Relaxed structures from a DFT study of COS adsorbed on amorphous SiO2 with 4.1 OH per nm²

They can include metastable forms and reference structures, such as a clean host or a free molecule. Learned potentials proposed many of the starting structures, and made any amorphous part.

A slab (CH12O61SSi29), relaxed in r2SCAN+rVV10 with the first 34 atoms held:
104
Lattice="12.0481 0 0 -0.1842 12.0409 0 0 0 28" pbc="T T F"
H 6.495 8.504 5
H 1.397 2.37 5.221
H 5.891 4.253 5.189
H 11.44 11.547 5.236
O 0.269 11.591 5.618
O 0.771 2.226 5.933
O 8.161 3.645 6.092
H 10.633 4.226 6.212
Si 6.606 3.958 6.436
Si 6.571 8.685 6.449
Si 0.771 0.764 6.654
O 7.192 10.182 6.744
H 2.94 4.14 6.884
Si 9.444 3.98 7.027
O 5.941 2.668 7.147
O 7.549 7.546 7.092
O 5.076 8.57 7.086
O 2.237 0.405 7.21
O 6.488 5.182 7.481
O 9.145 0.083 7.704
O 11.695 0.874 7.784
O 9.067 5.368 7.81
O 3.884 10.753 7.875
O 9.703 2.679 7.951
Si 7.654 6.183 7.968
Si 7.948 10.878 8
Si 3.326 0.06 8.346
Si 10.2 1.178 8.301
Si 4.285 9.267 8.312
O 8.806 9.659 8.647
O 2.967 8.441 8.835
O 6.863 11.426 9.101
O 5.329 9.28 9.562
O 2.308 11.819 9.685
Si 3.017 4.295 8.331
O 3.014 5.891 8.46
O 4.471 1.164 8.66
Si 5.368 2.514 8.669
O 4.387 3.747 8.989
O 1.811 3.593 9.161
O 7.319 6.418 9.535
Si 2.853 7.02 9.573
O 6.532 2.618 9.808
O 10.351 1.093 9.902
Si 9.199 9.468 10.213
O 1.411 6.781 10.281
O 10.689 9.984 10.491
O 11.73 3.274 10.554
O 4.136 7.029 10.577
Si 1.298 3.31 10.673
O 9.002 7.955 10.711
Si 7.111 11.488 10.704
O 9.046 3.177 10.778
Si 10.454 2.357 10.919
Si 4.963 8.401 10.912
O 7.967 0.859 11.044
Si 7.612 2.432 11.009
Si 7.655 7.08 10.964
Si 2.009 0.278 11.141
O 8.184 10.358 11.101
O 1.947 1.913 11.225
O 0.332 11.782 11.368
O 6.41 7.999 11.489
O 1.691 4.569 11.654
Si 1.177 6.121 11.749
O 5.868 11.319 11.725
Si 11.431 10.565 11.802
O 3.973 9.256 11.854
O 7.936 6.045 12.166
O 11.711 6.144 12.345
O 2.763 11.617 12.266
O 10.728 1.817 12.408
O 0.243 9.312 12.351
O 7.131 2.761 12.519
O 1.965 7.167 12.723
O 10.359 11.209 12.86
Si 3.371 10.275 12.959
Si 1.173 8.453 13.37
Si 5.96 11.273 13.376
Si 10.315 0.672 13.473
H 8.022 10.397 13.508
Si 8.233 6.458 13.725
O 9.693 7.196 13.746
O 8.772 0.975 13.836
Si 11.185 6.613 13.833
O 6.246 0.727 13.945
Si 7.396 1.862 13.873
O 2.287 9.495 13.886
O 7.135 10.256 13.86
O 4.574 10.689 13.938
H 7.019 8.326 14.144
O 7.097 7.386 14.365
O 0.141 7.764 14.418
S 3.57 2.278 14.508
C 2.14 2.864 14.565
O 1.057 3.297 14.615
O 8.358 5.104 14.622
O 11.275 0.717 14.772
H 11.831 4.694 14.839
O 11.104 5.327 14.83
H 9.27 4.944 14.92
H 7.527 3.712 15.066
O 7.277 2.772 15.177
H 11.229 1.476 15.356

A slab (CH12O61SSi29), relaxed in r2SCAN+rVV10 with the first 34 atoms held:
104
Lattice="12.0481 0 0 -0.1842 12.0409 0 0 0 28" pbc="T T F"
H 6.495 8.504 5
H 1.397 2.37 5.221
H 5.891 4.253 5.189
H 11.44 11.547 5.236
O 0.269 11.591 5.618
O 0.771 2.226 5.933
O 8.161 3.645 6.092
H 10.633 4.226 6.212
Si 6.606 3.958 6.436
Si 6.571 8.685 6.449
Si 0.771 0.764 6.654
O 7.192 10.182 6.744
H 2.94 4.14 6.884
Si 9.444 3.98 7.027
O 5.941 2.668 7.147
O 7.549 7.546 7.092
O 5.076 8.57 7.086
O 2.237 0.405 7.21
O 6.488 5.182 7.481
O 9.145 0.083 7.704
O 11.695 0.874 7.784
O 9.067 5.368 7.81
O 3.884 10.753 7.875
O 9.703 2.679 7.951
Si 7.654 6.183 7.968
Si 7.948 10.878 8
Si 3.326 0.06 8.346
Si 10.2 1.178 8.301
Si 4.285 9.267 8.312
O 8.806 9.659 8.647
O 2.967 8.441 8.835
O 6.863 11.426 9.101
O 5.329 9.28 9.562
O 2.308 11.819 9.685
Si 3.016 4.295 8.329
O 3.007 5.891 8.463
O 4.471 1.165 8.661
Si 5.367 2.515 8.669
O 4.387 3.749 8.987
O 1.809 3.587 9.151
O 7.318 6.419 9.534
Si 2.849 7.021 9.575
O 6.529 2.621 9.811
O 10.353 1.097 9.902
Si 9.196 9.469 10.215
O 1.408 6.787 10.287
O 11.729 3.283 10.543
O 10.682 9.992 10.502
O 4.134 7.029 10.578
Si 1.297 3.311 10.664
O 9 7.956 10.712
Si 7.11 11.491 10.704
O 9.044 3.181 10.775
Si 10.455 2.367 10.911
Si 4.962 8.401 10.911
O 7.97 0.86 11.035
Si 7.612 2.433 11.009
Si 7.654 7.079 10.965
Si 2.008 0.28 11.14
O 8.179 10.359 11.104
O 1.943 1.914 11.217
O 0.332 11.781 11.369
O 6.409 7.998 11.49
O 1.697 4.569 11.641
O 5.866 11.327 11.725
Si 1.179 6.117 11.754
Si 11.43 10.569 11.811
O 3.972 9.257 11.853
O 7.934 6.043 12.165
O 2.763 11.62 12.266
O 10.735 1.831 12.4
O 11.716 6.137 12.358
O 0.239 9.312 12.357
O 7.136 2.752 12.523
O 1.968 7.168 12.725
O 10.373 11.218 12.883
Si 3.369 10.276 12.958
Si 1.174 8.45 13.371
Si 5.958 11.273 13.375
Si 10.322 0.7 13.469
H 8.007 10.377 13.458
Si 8.235 6.451 13.724
O 9.693 7.195 13.738
O 8.766 0.941 13.818
Si 11.184 6.61 13.843
Si 7.403 1.851 13.876
O 2.284 9.498 13.886
O 7.134 10.252 13.851
O 4.571 10.69 13.938
O 6.246 0.723 13.954
H 7.014 8.316 14.136
S 3.623 2.323 14.437
O 7.1 7.379 14.367
O 0.142 7.765 14.422
C 2.446 3.315 14.6
O 8.362 5.098 14.619
O 11.291 0.952 14.742
O 1.57 4.073 14.731
H 9.274 4.934 14.917
O 11.079 5.338 14.852
H 11.844 4.761 14.96
H 7.552 3.698 15.071
O 7.306 2.757 15.183
H 11.213 0.385 15.51

A slab (CH12O61SSi29), relaxed in r2SCAN+rVV10 with the first 34 atoms held:
104
Lattice="12.0481 0 0 -0.1842 12.0409 0 0 0 28" pbc="T T F"
H 6.495 8.504 5
H 1.397 2.37 5.221
H 5.891 4.253 5.189
H 11.44 11.547 5.236
O 0.269 11.591 5.618
O 0.771 2.226 5.933
O 8.161 3.645 6.092
H 10.633 4.226 6.212
Si 6.606 3.958 6.436
Si 6.571 8.685 6.449
Si 0.771 0.764 6.654
O 7.192 10.182 6.744
H 2.94 4.14 6.884
Si 9.444 3.98 7.027
O 5.941 2.668 7.147
O 7.549 7.546 7.092
O 5.076 8.57 7.086
O 2.237 0.405 7.21
O 6.488 5.182 7.481
O 9.145 0.083 7.704
O 11.695 0.874 7.784
O 9.067 5.368 7.81
O 3.884 10.753 7.875
O 9.703 2.679 7.951
Si 7.654 6.183 7.968
Si 7.948 10.878 8
Si 3.326 0.06 8.346
Si 10.2 1.178 8.301
Si 4.285 9.267 8.312
O 8.806 9.659 8.647
O 2.967 8.441 8.835
O 6.863 11.426 9.101
O 5.329 9.28 9.562
O 2.308 11.819 9.685
Si 3.015 4.294 8.328
O 3.018 5.89 8.453
O 4.472 1.163 8.66
Si 5.366 2.515 8.669
O 4.38 3.743 8.989
O 1.8 3.595 9.147
O 7.324 6.421 9.536
Si 2.856 7.018 9.565
O 6.532 2.627 9.805
O 10.353 1.096 9.903
Si 9.196 9.475 10.216
O 1.408 6.784 10.264
O 10.681 10 10.501
O 11.731 3.272 10.561
O 4.136 7.025 10.572
Si 1.3 3.308 10.662
O 9.001 7.963 10.718
Si 7.104 11.492 10.704
O 9.044 3.179 10.782
Si 10.451 2.36 10.921
Si 4.96 8.399 10.91
O 7.962 0.864 11.031
Si 7.607 2.437 11.009
Si 7.656 7.082 10.967
Si 2.012 0.279 11.142
O 8.178 10.364 11.105
O 1.959 1.915 11.207
O 0.336 11.783 11.381
O 6.406 7.995 11.492
O 1.702 4.573 11.633
Si 1.182 6.121 11.729
O 5.861 11.322 11.723
O 3.962 9.254 11.844
Si 11.425 10.573 11.815
O 7.945 6.047 12.168
O 11.718 6.136 12.329
O 2.767 11.623 12.269
O 10.721 1.823 12.415
O 0.221 9.309 12.367
O 7.123 2.761 12.517
O 1.967 7.17 12.703
O 10.362 11.219 12.883
Si 3.367 10.271 12.955
Si 1.171 8.445 13.363
Si 5.944 11.277 13.376
Si 10.276 0.692 13.472
H 8 10.399 13.458
O 4.072 3.582 13.612
Si 8.246 6.44 13.73
O 8.716 0.924 13.793
Si 11.208 6.579 13.828
O 9.716 7.158 13.764
O 6.198 0.732 13.943
Si 7.36 1.852 13.869
O 2.277 9.493 13.879
O 7.131 10.268 13.856
O 4.569 10.666 13.937
C 3.081 3.195 14.06
H 7.028 8.312 14.139
O 7.124 7.378 14.378
O 0.157 7.735 14.417
S 1.74 2.64 14.647
O 8.36 5.082 14.62
O 11.197 0.936 14.786
H 11.885 4.653 14.828
O 11.148 5.274 14.805
H 9.268 4.891 14.907
H 7.529 3.69 15.072
O 7.296 2.747 15.185
H 11.018 0.421 15.574

A slab (CH12O61SSi29), relaxed in r2SCAN+rVV10 with the first 34 atoms held:
104
Lattice="12.0481 0 0 -0.1842 12.0409 0 0 0 28" pbc="T T F"
H 6.495 8.504 5
H 1.397 2.37 5.221
H 5.891 4.253 5.189
H 11.44 11.547 5.236
O 0.269 11.591 5.618
O 0.771 2.226 5.933
O 8.161 3.645 6.092
H 10.633 4.226 6.212
Si 6.606 3.958 6.436
Si 6.571 8.685 6.449
Si 0.771 0.764 6.654
O 7.192 10.182 6.744
H 2.94 4.14 6.884
Si 9.444 3.98 7.027
O 5.941 2.668 7.147
O 7.549 7.546 7.092
O 5.076 8.57 7.086
O 2.237 0.405 7.21
O 6.488 5.182 7.481
O 9.145 0.083 7.704
O 11.695 0.874 7.784
O 9.067 5.368 7.81
O 3.884 10.753 7.875
O 9.703 2.679 7.951
Si 7.654 6.183 7.968
Si 7.948 10.878 8
Si 3.326 0.06 8.346
Si 10.2 1.178 8.301
Si 4.285 9.267 8.312
O 8.806 9.659 8.647
O 2.967 8.441 8.835
O 6.863 11.426 9.101
O 5.329 9.28 9.562
O 2.308 11.819 9.685
Si 3.014 4.293 8.328
O 3.014 5.889 8.454
O 4.472 1.163 8.66
Si 5.366 2.515 8.669
O 4.381 3.744 8.989
O 1.801 3.59 9.146
O 7.323 6.421 9.536
Si 2.854 7.018 9.566
O 6.531 2.626 9.806
O 10.352 1.096 9.903
Si 9.196 9.474 10.216
O 1.406 6.788 10.264
O 10.681 9.999 10.5
O 11.731 3.272 10.56
O 4.136 7.025 10.572
Si 1.299 3.307 10.662
O 9 7.962 10.718
Si 7.104 11.492 10.704
O 9.043 3.179 10.784
Si 10.452 2.36 10.921
Si 4.96 8.398 10.91
O 7.962 0.863 11.032
Si 7.606 2.436 11.01
Si 7.656 7.081 10.967
Si 2.012 0.279 11.142
O 8.178 10.363 11.104
O 1.958 1.915 11.209
O 0.335 11.783 11.38
O 6.406 7.995 11.492
O 1.702 4.574 11.629
Si 1.181 6.121 11.729
O 5.86 11.321 11.723
O 3.962 9.253 11.844
Si 11.425 10.573 11.814
O 7.944 6.046 12.168
O 11.717 6.136 12.329
O 2.766 11.621 12.269
O 10.723 1.823 12.414
O 0.222 9.309 12.367
O 7.12 2.76 12.518
O 1.966 7.169 12.704
O 10.361 11.218 12.882
Si 3.367 10.27 12.955
Si 1.171 8.444 13.364
Si 5.945 11.276 13.376
Si 10.279 0.692 13.471
H 8 10.397 13.455
Si 8.246 6.439 13.73
O 8.72 0.927 13.796
O 3.996 3.856 13.786
Si 11.207 6.579 13.829
O 9.714 7.159 13.763
O 6.201 0.731 13.944
Si 7.362 1.851 13.87
O 2.278 9.492 13.88
O 7.132 10.267 13.855
O 4.57 10.665 13.937
H 7.028 8.311 14.139
C 3.01 3.39 14.165
O 7.123 7.378 14.379
O 0.156 7.736 14.417
O 8.36 5.081 14.62
S 1.679 2.729 14.662
O 11.205 0.935 14.781
H 11.883 4.656 14.833
O 11.145 5.276 14.807
H 9.269 4.893 14.907
H 7.53 3.69 15.073
O 7.295 2.748 15.185
H 11.02 0.429 15.575
